Relaxed structures: In0.1875Ga0.8125As0.3125Sb0.6875/InAs0.625Sb0.375 on InAs(001)

Each layer is strained to the substrate's lattice, and an alloy is one quasirandom cell.

A superlattice of the two layers (As23Ga20In28Sb25), relaxed in r2SCAN:
96
Lattice="8.6069 0 0 0 8.6069 0 0 0 37.2959" pbc="T T T"
In 0.021 0.023 0.66
Ga 4.281 0.101 0.715
Ga 4.297 4.212 0.702
Ga 0.003 4.266 0.702
Sb 6.431 4.267 2.237
Sb 6.372 0.035 2.283
Sb 2.175 4.261 2.261
Sb 2.233 0.041 2.363
Ga 6.412 6.449 3.729
Ga 6.356 2.155 3.838
Ga 2.192 6.421 3.787
Ga 2.264 2.187 3.92
Sb 8.58 6.391 5.235
As 4.354 2.146 5.329
Sb 8.57 2.215 5.291
Sb 4.329 6.461 5.336
Ga 4.413 4.2 6.729
Ga 4.339 0.102 6.819
Ga 8.469 4.316 6.844
In 8.585 8.593 6.941
Sb 2.185 4.229 8.156
As 6.39 4.305 8.247
As 2.292 0.089 8.257
As 6.323 8.605 8.347
Ga 6.407 2.176 9.617
Ga 2.208 2.092 9.677
Ga 6.317 6.433 9.687
In 2.292 6.521 9.755
Sb 8.597 2.202 11.098
Sb 4.326 2.154 11.239
Sb 8.502 6.391 11.2
As 4.421 6.458 11.3
Ga 8.598 4.257 12.745
Ga 4.338 4.396 12.691
Ga 4.368 8.518 12.707
In 8.568 0.037 12.822
Sb 2.19 4.311 14.241
Sb 6.438 4.282 14.29
Sb 2.288 8.597 14.335
Sb 6.334 0.009 14.438
Ga 2.307 2.178 15.842
Ga 2.17 6.427 15.825
Ga 6.31 2.189 15.922
Ga 6.456 6.408 15.855
Sb 0.022 2.169 17.242
Sb 0.017 6.436 17.346
As 4.287 2.197 17.365
Sb 4.303 6.407 17.364
In 0.009 0.047 19.021
In 4.3 0.085 18.963
In 4.294 4.218 19.078
In 0.014 4.252 19.077
As 2.163 0.04 20.528
As 6.449 0.044 20.514
As 2.148 4.261 20.621
As 6.463 4.259 20.598
In 2.104 6.49 22.044
In 6.503 6.489 22.028
In 2.147 2.111 22.161
In 6.461 2.115 22.15
As 8.602 6.52 23.622
As 4.306 2.076 23.683
As 8.604 2.108 23.682
Sb 4.308 6.492 23.731
In 8.604 4.332 25.089
In 4.303 4.166 25.237
In 8.604 8.604 25.284
In 4.303 0.101 25.431
As 2.103 0.05 26.899
As 6.5 0.05 26.9
Sb 2.101 4.274 26.9
Sb 6.502 4.273 26.901
In 2.147 6.562 28.476
In 6.455 6.562 28.474
In 2.039 2.065 28.599
In 6.561 2.064 28.598
Sb 4.301 2.094 30.228
As 8.602 2.1 30.243
Sb 4.302 6.516 30.222
Sb 8.603 6.487 30.226
In 8.599 4.199 31.824
In 8.601 0.085 31.918
In 4.305 4.306 31.898
In 4.302 8.605 32.051
As 2.129 4.268 33.389
As 6.471 4.269 33.407
As 2.101 0.027 33.507
As 6.499 0.026 33.516
In 2.048 6.408 34.928
In 6.551 6.414 34.95
In 2.16 2.192 35.02
In 6.439 2.186 35.036
As 0.004 2.264 36.538
As 4.291 2.159 36.601
As 0.007 6.335 36.585
Sb 4.289 6.458 36.58
